Crystal record: Fr3CsBr4Cl4 (Amm2)

This crystal was built from FrBrCl (C2/m; itself a constructed crystal) by replacing 25% of the Fr by Cs in an ordered pattern.

Method
We optimised the atoms and lattice with plane-wave PBEsol in our DFT code, keeping the symmetry. For comparison we relaxed it with the hybrid HSE06 (our DFT code) and the machine-learned potential PET-MAD-S 1.6.

Computing times, on virtual CPUs of a shared Intel Xeon server
Method | k-points | One run
PBEsol (our DFT code) | 4×4×3 | 3.6 min on 1 CPU
r2SCAN (our DFT code) | 4×4×3 | 89 s on 2 CPUs
B3PW91 (VASP) | 2×2×2 | not given
HSE06 (our DFT code) | 3×3×2 | 3.6 min on 2 CPUs
PET-MAD-S 1.6 | n/a | under 1 s on 1 CPU
One run is the wall time to compute the 12-atom cell from scratch, at fixed geometry with those k-points, plus any analysis of its bands, orbitals and charges, which differs between methods. Semilocal runs correct the energies, forces and stresses of HSE06 (our DFT code) for a coarse k-mesh, and a single run's time leaves them out.

The formation energy's elemental references include the Br2 molecule. The HSE06 k-mesh is coarse, which can put its gap about 0.05 eV off.

Structure
{"space_group": "Amm2 (No. 38)", "abc_angstrom": [6.814, 6.814, 21.393], "angles": [90, 90, 90], "sites": [["Cl", "2b", 0.5, 0, 0.8123], ["Cl", "2a", 0, 0, 0.3124], ["Cl", "2a", 0, 0, 0.6864], ["Cl", "2b", 0.5, 0, 0.1863], ["Br", "2b", 0.5, 0, 0.9428], ["Br", "2a", 0, 0, 0.4425], ["Br", "2a", 0, 0, 0.5571], ["Br", "2b", 0.5, 0, 0.0574], ["Cs", "2b", 0.5, 0, 0.6548], ["Fr", "2a", 0, 0, 0.1506], ["Fr", "2a", 0, 0, 0.8487], ["Fr", "2b", 0.5, 0, 0.3487]]}

Stability
At 0 K, PBEsol finds a vibration that is very soft or unstable, though HSE06 finds no imaginary vibration at the zone centre.

Properties
Band gap (eV): PBEsol gives 2.55, HSE06 gives 3.75
Formation energy (eV/atom): PBEsol gives −1.432, HSE06 gives −1.419, PET-MAD-S 1.6 gives −1.644
Volume per atom (Å³): PBEsol gives 41.39, HSE06 gives 45.71, PET-MAD-S 1.6 gives 40.86
Bulk modulus (GPa): PBEsol gives 9, HSE06 gives 7, PET-MAD-S 1.6 gives 15

In PBEsol the gap is direct in this ordered cell; the valence edge is mainly Cl p; the conduction edge is mainly Br p.